Relaxed structures from a DFT study of Al on Si's site next to interstitial C in Si (Fd-3m)

They can include metastable forms, forms that only their symmetry keeps from distorting, and reference structures, such as a clean host or a free molecule. Many lattices were held, and may come from another functional. Learned potentials proposed many of the starting structures, and made any amorphous part.

A supercell with the defect (1 Al, 1 C and 215 Si atoms, net moment 1 μB), relaxed in HSE06:
217
Lattice="16.3327 0 0 0 0 16.3327 0 -16.3327 0" pbc="T T T"
Si 0.674 -15.659 0.691
Si 6.133 -15.654 0.686
Si 11.538 -15.66 0.691
Si 3.409 -12.924 0.69
Si 8.877 -12.923 0.693
Si 14.283 -12.929 0.687
Si 0.679 -10.2 0.686
Si 6.141 -10.191 0.692
Si 11.572 -10.207 0.676
Si 3.41 -7.456 0.692
Si 8.849 -7.483 0.682
Si 14.29 -7.489 0.677
Si 0.673 -4.795 0.692
Si 6.126 -4.761 0.677
Si 11.566 -4.767 0.682
Si 3.404 -2.05 0.687
Si 14.274 -2.058 0.69
Si 8.843 -2.043 0.677
Si 4.771 -14.29 2.041
Si 15.644 -14.292 2.042
Si 2.042 -11.561 2.041
Si 7.509 -11.559 2.038
Si 12.925 -11.566 2.044
Si 4.774 -8.824 2.038
Si 10.212 -8.847 2.041
Si 15.649 -8.843 2.044
Si 7.486 -6.121 2.041
Si 12.93 -6.129 2.041
Si 4.767 -3.407 2.044
Si 10.204 -3.403 2.041
Si 15.641 -3.426 2.037
Si 2.04 -0.688 2.042
Si 7.49 -0.684 2.044
Si 12.907 -0.691 2.037
Si 10.208 -14.291 2.054
Si 2.042 -6.125 2.053
Si 3.404 -15.654 3.394
Si 8.854 -15.654 3.4
Si 14.27 -15.66 3.382
Si 0.678 -12.928 3.394
Si 6.145 -12.923 3.383
Si 11.562 -12.928 3.4
Si 3.41 -10.188 3.383
Si 8.858 -10.202 3.413
Si 14.287 -10.204 3.4
Si 0.678 -7.479 3.401
Si 6.13 -7.475 3.413
Si 11.57 -7.488 3.405
Si 3.405 -4.771 3.4
Si 8.845 -4.762 3.405
Si 14.285 -4.775 3.412
Si 0.673 -2.063 3.382
Si 6.129 -2.046 3.4
Si 11.558 -2.047 3.412
Si 2.042 -14.291 4.747
Si 7.506 -14.282 4.743
Si 12.909 -14.301 4.743
Si 4.786 -11.547 4.72
Si 2.051 -8.827 4.743
Si 2.032 -3.424 4.743
Si 15.629 -0.703 4.719
Si 10.216 -11.566 4.775
Si 15.649 -11.566 4.751
Si 7.494 -8.839 4.769
Si 12.931 -8.848 4.768
Si 4.767 -6.116 4.775
Si 10.208 -6.125 4.764
Si 15.649 -6.133 4.774
Si 7.484 -3.402 4.769
Si 12.922 -3.41 4.769
Si 4.767 -0.684 4.751
Si 10.199 -0.684 4.774
Si 0.653 -15.679 6.059
Si 6.159 -15.655 6.082
Si 11.565 -15.655 6.128
Si 3.429 -12.903 6.06
Si 8.85 -12.928 6.128
Si 14.256 -12.928 6.081
Si 0.678 -10.174 6.082
Si 6.128 -10.205 6.12
Si 11.58 -10.207 6.138
Si 3.405 -7.483 6.128
Si 8.852 -7.481 6.132
Si 14.29 -7.496 6.137
Si 0.678 -4.768 6.128
Si 6.126 -4.753 6.139
Si 11.564 -4.769 6.132
Si 3.405 -2.077 6.081
Si 8.836 -2.043 6.138
Si 14.287 -2.045 6.12
Si 4.819 -14.255 7.389
Si 15.595 -14.328 7.388
Si 2.077 -11.513 7.389
Si 2.004 -0.737 7.388
Si 10.208 -14.291 7.49
Si 7.486 -11.564 7.487
Si 12.944 -11.578 7.492
Si 15.66 -8.861 7.491
Si 4.769 -8.847 7.487
Si 10.214 -8.846 7.49
Si 2.042 -6.125 7.49
Si 7.487 -6.119 7.49
Si 12.928 -6.131 7.49
Si 4.755 -3.388 7.493
Si 10.202 -3.404 7.49
Si 15.647 -3.404 7.486
Si 7.471 -0.672 7.492
Si 12.929 -0.686 7.486
Si 3.282 -15.534 8.589
Si 0.798 -13.05 8.59
Si 14.291 -15.65 8.84
Si 6.125 -12.932 8.841
Si 3.4 -10.208 8.841
Si 8.851 -10.205 8.849
Si 6.128 -7.482 8.849
Si 14.287 -4.768 8.849
Si 0.682 -2.042 8.84
Si 11.565 -2.045 8.849
Si 8.84 -15.649 8.85
Si 11.575 -12.934 8.85
Si 14.374 -10.291 8.863
Si 0.684 -7.492 8.85
Si 11.589 -7.506 8.855
Si 3.399 -4.758 8.85
Si 8.827 -4.744 8.855
Si 6.041 -1.958 8.863
C 2.041 -14.291 9.049
Si 7.48 -14.286 10.211
Si 12.936 -14.296 10.21
Si 15.802 -11.719 10.178
Si 10.212 -11.569 10.207
Si 4.79 -11.543 10.202
Si 2.046 -8.853 10.211
Si 12.975 -8.892 10.2
Si 7.501 -8.832 10.21
Si 4.764 -6.121 10.207
Si 10.208 -6.125 10.204
Si 15.652 -6.129 10.207
Si 2.037 -3.397 10.21
Si 7.44 -3.357 10.2
Si 12.915 -3.418 10.21
Si 10.203 -0.681 10.207
Si 15.624 -0.708 10.201
Si 4.613 -0.53 10.179
Al 2.045 -14.294 10.929
Si 11.568 -15.655 11.569
Si 6.087 -15.623 11.565
Si 14.327 -12.958 11.564
Si 8.847 -12.927 11.569
Si 0.709 -10.245 11.565
Si 6.143 -10.19 11.565
Si 11.584 -10.216 11.567
Si 3.405 -7.485 11.569
Si 8.856 -7.477 11.57
Si 14.3 -7.502 11.566
Si 0.677 -4.764 11.569
Si 11.559 -4.774 11.57
Si 6.116 -4.749 11.567
Si 14.272 -2.061 11.566
Si 3.374 -2.006 11.565
Si 8.831 -2.033 11.566
Si 0.499 -15.835 11.8
Si 3.585 -12.749 11.803
Si 10.208 -14.291 12.928
Si 7.491 -11.565 12.934
Si 12.954 -11.582 12.915
Si 15.665 -8.872 12.914
Si 4.768 -8.841 12.933
Si 10.22 -8.846 12.923
Si 2.041 -6.125 12.928
Si 7.486 -6.113 12.923
Si 12.929 -6.137 12.923
Si 4.75 -3.379 12.915
Si 10.196 -3.403 12.923
Si 15.648 -3.409 12.934
Si 7.461 -0.667 12.914
Si 12.924 -0.685 12.934
Si 4.834 -14.275 13.035
Si 15.582 -14.307 13.032
Si 2.057 -11.5 13.034
Si 2.025 -0.751 13.033
Si 3.4 -15.651 14.318
Si 8.837 -15.65 14.281
Si 0.682 -12.932 14.318
Si 11.578 -12.933 14.282
Si 8.856 -10.203 14.286
Si 14.297 -10.214 14.286
Si 0.683 -7.496 14.281
Si 6.13 -7.477 14.286
Si 11.571 -7.488 14.292
Si 3.399 -4.755 14.282
Si 8.844 -4.762 14.292
Si 14.285 -4.773 14.286
Si 6.119 -2.036 14.286
Si 11.559 -2.048 14.286
Si 14.234 -15.667 14.359
Si 6.183 -12.915 14.361
Si 3.417 -10.151 14.36
Si 0.666 -2.099 14.36
Si 10.22 -11.567 15.641
Si 12.934 -8.851 15.647
Si 7.493 -8.839 15.646
Si 4.766 -6.113 15.641
Si 15.649 -6.138 15.641
Si 7.481 -3.399 15.647
Si 12.922 -3.411 15.646
Si 10.195 -0.684 15.641
Si 2.041 -14.291 15.675
Si 7.524 -14.292 15.69
Si 12.893 -14.291 15.689
Si 4.778 -11.554 15.678
Si 15.648 -11.566 15.664
Si 2.041 -8.809 15.689
Si 10.208 -6.125 15.65
Si 2.042 -3.441 15.69
Si 4.767 -0.684 15.664
Si 15.638 -0.695 15.678
